Relaxed structures: Fm-3m Cu(110) on Pbcn CaNb2O6(010)

8 cells of Cu(110) on 1 of CaNb2O6(010), with [1-10] along [001]; the film is strained by +4.9% and +3.1% in the plane and −2.3% along its normal. The learned potential PET-MAD placed the film on the substrate, for up to three pairs of terminations. DFT then relaxed up to 6 Å on each side of the interface, with the rest of the substrate held and the rest of the film rigid, and the same atoms of each slab alone.

The interface (Ca14Cu80Nb28O84), relaxed in r2SCAN+rVV10:
206
Lattice="5.2063 0 0 0 14.9812 0 0 0 44.8" pbc="T T F"
O 0.32 1.59 6.506
O 2.274 13.392 6.508
O 3.007 8.973 6.748
O 4.796 6.008 6.752
O 2.954 3.638 6.946
O 4.852 11.348 6.945
Nb 1.454 2.492 7.531
Ca 1.3 7.485 7.516
Nb 1.143 12.488 7.536
Ca 3.902 14.978 7.71
Nb 4.035 4.93 7.933
Nb 3.771 10.048 7.93
O 2.224 1.213 8.544
O 0.427 3.802 8.45
O 2.174 11.177 8.45
O 0.377 13.768 8.549
O 2.556 5.975 8.599
O 0.049 9.008 8.592
O 5.184 6.03 9.443
O 2.627 8.95 9.441
O 4.765 1.37 9.571
O 3.041 13.609 9.568
O 3.139 3.835 9.843
O 4.67 11.148 9.843
Nb 1.146 9.915 10.148
Nb 1.456 5.067 10.151
Ca 1.302 -0.001 10.353
Ca 3.904 7.488 10.669
Nb 4.148 2.488 10.825
Nb 3.663 12.495 10.824
O 0.608 3.67 11.183
O 1.998 11.311 11.18
O 2.091 6.205 11.367
O 0.514 8.775 11.364
O 2.679 1.481 11.534
O 5.131 13.501 11.535
O 0.059 1.481 12.31
O 2.544 13.5 12.31
O 4.716 6.162 12.462
O 3.093 8.819 12.462
O 3.25 3.636 12.712
O 4.56 11.345 12.712
Nb 1.562 2.472 12.995
Nb 1.041 12.509 12.995
Ca 1.302 7.491 13.208
Ca 3.905 0 13.502
Nb 4.165 5.018 13.715
Nb 3.644 9.963 13.715
O 0.647 3.854 13.998
O 1.956 11.127 13.998
O 2.113 1.329 14.248
O 0.49 13.652 14.248
O 2.663 6.01 14.399
O 5.147 8.972 14.399
O 0.059 6.01 15.179
O 2.544 8.972 15.179
O 4.716 1.329 15.331
O 3.093 13.652 15.331
O 3.25 3.854 15.58
O 4.56 11.127 15.58
Nb 1.562 5.018 15.863
Nb 1.041 9.963 15.863
Ca 1.302 0 16.076
Ca 3.905 7.491 16.37
Nb 4.165 2.472 16.583
Nb 3.644 12.509 16.583
O 0.647 3.636 16.866
O 1.956 11.345 16.866
O 2.113 6.162 17.116
O 0.49 8.819 17.116
O 2.663 1.481 17.268
O 5.147 13.5 17.268
O 0.059 1.481 18.047
O 2.544 13.5 18.047
O 4.716 6.162 18.199
O 3.093 8.819 18.199
O 3.25 3.636 18.449
O 4.56 11.345 18.449
Nb 1.562 2.472 18.732
Nb 1.041 12.509 18.732
Ca 1.302 7.491 18.945
Ca 3.905 0 19.238
Nb 4.165 5.018 19.451
Nb 3.644 9.963 19.451
O 0.647 3.854 19.735
O 1.956 11.127 19.735
O 2.113 1.329 19.984
O 0.49 13.652 19.984
O 2.663 6.01 20.136
O 5.147 8.972 20.136
O 0.04 6 20.937
O 2.55 8.979 20.941
O 4.716 1.349 21.036
O 3.085 13.686 21.049
O 3.239 3.847 21.311
O 4.573 11.15 21.278
Nb 1.56 5.015 21.603
Nb 1.04 9.979 21.593
Ca 1.304 0.04 21.806
Ca 3.892 7.475 22.162
Nb 4.145 2.451 22.314
Nb 3.694 12.557 22.287
O 0.626 3.651 22.641
O 1.989 11.35 22.602
O 2.085 6.192 22.826
O 0.446 8.852 22.847
O 5.19 13.527 22.945
O 2.694 1.445 23.018
O 0.102 1.421 23.728
O 2.593 13.526 23.781
O 3.127 3.67 24.127
O 3.064 8.7 24.06
O 4.637 11.382 24.07
O 4.717 6.183 24.159
Nb 1.12 12.459 24.43
Nb 1.496 2.565 24.467
Ca 1.232 7.544 24.69
Ca 3.906 0.06 24.855
Nb 3.761 10.003 25.074
Nb 3.97 5.013 25.277
O 2.141 11.216 25.441
O 0.277 3.546 25.556
O 2.289 1.508 25.729
O 2.373 5.835 25.673
O 0.419 13.599 25.668
O 0.066 9.233 25.787
Cu 5.12 2.651 27.425
Cu 2.539 2.443 27.478
Cu 2.485 6.285 27.522
Cu 2.421 10.13 27.471
Cu 5.103 13.747 27.527
Cu 5.086 6.243 27.597
Cu 5.045 9.985 27.559
Cu 2.496 13.756 27.638
Cu 3.831 0.658 28.613
Cu 3.775 4.396 28.579
Cu 3.724 8.168 28.628
Cu 3.781 11.889 28.649
Cu 1.159 0.683 28.652
Cu 1.213 4.397 28.668
Cu 1.182 8.144 28.651
Cu 1.145 11.895 28.706
Cu 5.069 2.547 29.834
Cu 2.479 2.547 29.858
Cu 2.458 6.293 29.893
Cu 5.064 6.307 29.94
Cu 2.457 10.041 29.879
Cu 5.073 10.027 29.913
Cu 2.453 13.79 29.95
Cu 5.059 13.786 29.892
Cu 1.156 0.694 31.114
Cu 3.756 0.693 31.107
Cu 1.147 4.42 31.114
Cu 3.762 4.422 31.089
Cu 1.157 8.171 31.122
Cu 3.757 8.169 31.107
Cu 1.154 11.915 31.14
Cu 3.756 11.911 31.119
Cu 2.452 2.564 32.312
Cu 5.053 2.553 32.304
Cu 2.455 6.295 32.326
Cu 5.057 6.296 32.345
Cu 2.455 10.036 32.319
Cu 5.053 10.047 32.337
Cu 2.455 13.796 32.347
Cu 5.053 13.797 32.322
Cu 1.151 0.682 33.56
Cu 3.754 0.682 33.56
Cu 1.151 4.428 33.56
Cu 3.754 4.428 33.56
Cu 1.151 8.173 33.56
Cu 3.754 8.173 33.56
Cu 1.151 11.918 33.56
Cu 3.754 11.918 33.56
Cu 2.455 2.555 34.777
Cu 5.059 2.555 34.777
Cu 2.455 6.3 34.777
Cu 5.059 6.3 34.777
Cu 2.455 10.046 34.777
Cu 5.059 10.046 34.777
Cu 2.455 13.791 34.777
Cu 5.059 13.791 34.777
Cu 1.158 0.683 35.968
Cu 3.761 0.683 35.968
Cu 1.158 4.428 35.968
Cu 3.761 4.428 35.968
Cu 1.158 8.173 35.968
Cu 3.761 8.173 35.968
Cu 1.158 11.919 35.968
Cu 3.761 11.919 35.968
Cu 2.456 2.552 37.273
Cu 5.059 2.552 37.273
Cu 2.456 6.298 37.273
Cu 5.059 6.298 37.273
Cu 2.456 10.043 37.273
Cu 5.059 10.043 37.273
Cu 2.456 13.788 37.273
Cu 5.059 13.788 37.273
Cu 1.153 0.679 38.33
Cu 3.756 0.679 38.33
Cu 1.153 4.424 38.33
Cu 3.756 4.424 38.33
Cu 1.153 8.169 38.33
Cu 3.756 8.169 38.33
Cu 1.153 11.915 38.33
Cu 3.756 11.915 38.33

The strained slab of Fm-3m Cu(110) alone (Cu80), relaxed in r2SCAN+rVV10:
80
Lattice="5.2063 0 0 0 14.9812 0 0 0 24" pbc="T T F"
Cu 2.423 2.612 6.614
Cu 5.026 2.612 6.614
Cu 2.423 6.357 6.614
Cu 5.026 6.357 6.614
Cu 2.423 10.102 6.614
Cu 5.026 10.102 6.614
Cu 2.423 13.848 6.614
Cu 5.026 13.848 6.614
Cu 1.121 0.74 7.665
Cu 3.725 0.74 7.665
Cu 1.121 4.485 7.665
Cu 3.725 4.485 7.665
Cu 1.121 8.23 7.665
Cu 3.725 8.23 7.665
Cu 1.121 11.975 7.665
Cu 3.725 11.975 7.665
Cu 2.423 2.612 8.966
Cu 5.026 2.612 8.966
Cu 2.423 6.358 8.966
Cu 5.026 6.358 8.966
Cu 2.423 10.103 8.966
Cu 5.026 10.103 8.966
Cu 2.423 13.848 8.966
Cu 5.026 13.848 8.966
Cu 1.12 0.74 10.156
Cu 3.723 0.74 10.156
Cu 1.12 4.485 10.156
Cu 3.723 4.485 10.156
Cu 1.12 8.23 10.156
Cu 3.723 8.23 10.156
Cu 1.12 11.976 10.156
Cu 3.723 11.976 10.156
Cu 2.42 2.612 11.382
Cu 5.023 2.612 11.382
Cu 2.42 6.358 11.382
Cu 5.023 6.358 11.382
Cu 2.42 10.103 11.382
Cu 5.023 10.103 11.382
Cu 2.42 13.848 11.382
Cu 5.023 13.848 11.382
Cu 1.117 0.74 12.608
Cu 3.72 0.74 12.608
Cu 1.117 4.485 12.608
Cu 3.72 4.485 12.608
Cu 1.117 8.231 12.608
Cu 3.72 8.231 12.608
Cu 1.117 11.976 12.608
Cu 3.72 11.976 12.608
Cu 2.422 2.613 13.824
Cu 5.026 2.613 13.824
Cu 2.422 6.358 13.824
Cu 5.026 6.358 13.824
Cu 2.422 10.103 13.824
Cu 5.026 10.103 13.824
Cu 2.422 13.848 13.824
Cu 5.026 13.848 13.824
Cu 1.125 0.74 15.016
Cu 3.728 0.74 15.016
Cu 1.125 4.486 15.016
Cu 3.728 4.486 15.016
Cu 1.125 8.231 15.016
Cu 3.728 8.231 15.016
Cu 1.125 11.976 15.016
Cu 3.728 11.976 15.016
Cu 2.423 2.61 16.32
Cu 5.026 2.61 16.32
Cu 2.423 6.355 16.32
Cu 5.026 6.355 16.32
Cu 2.423 10.1 16.32
Cu 5.026 10.1 16.32
Cu 2.423 13.846 16.32
Cu 5.026 13.846 16.32
Cu 1.12 0.736 17.378
Cu 3.723 0.736 17.378
Cu 1.12 4.482 17.378
Cu 3.723 4.482 17.378
Cu 1.12 8.227 17.378
Cu 3.723 8.227 17.378
Cu 1.12 11.972 17.378
Cu 3.723 11.972 17.378
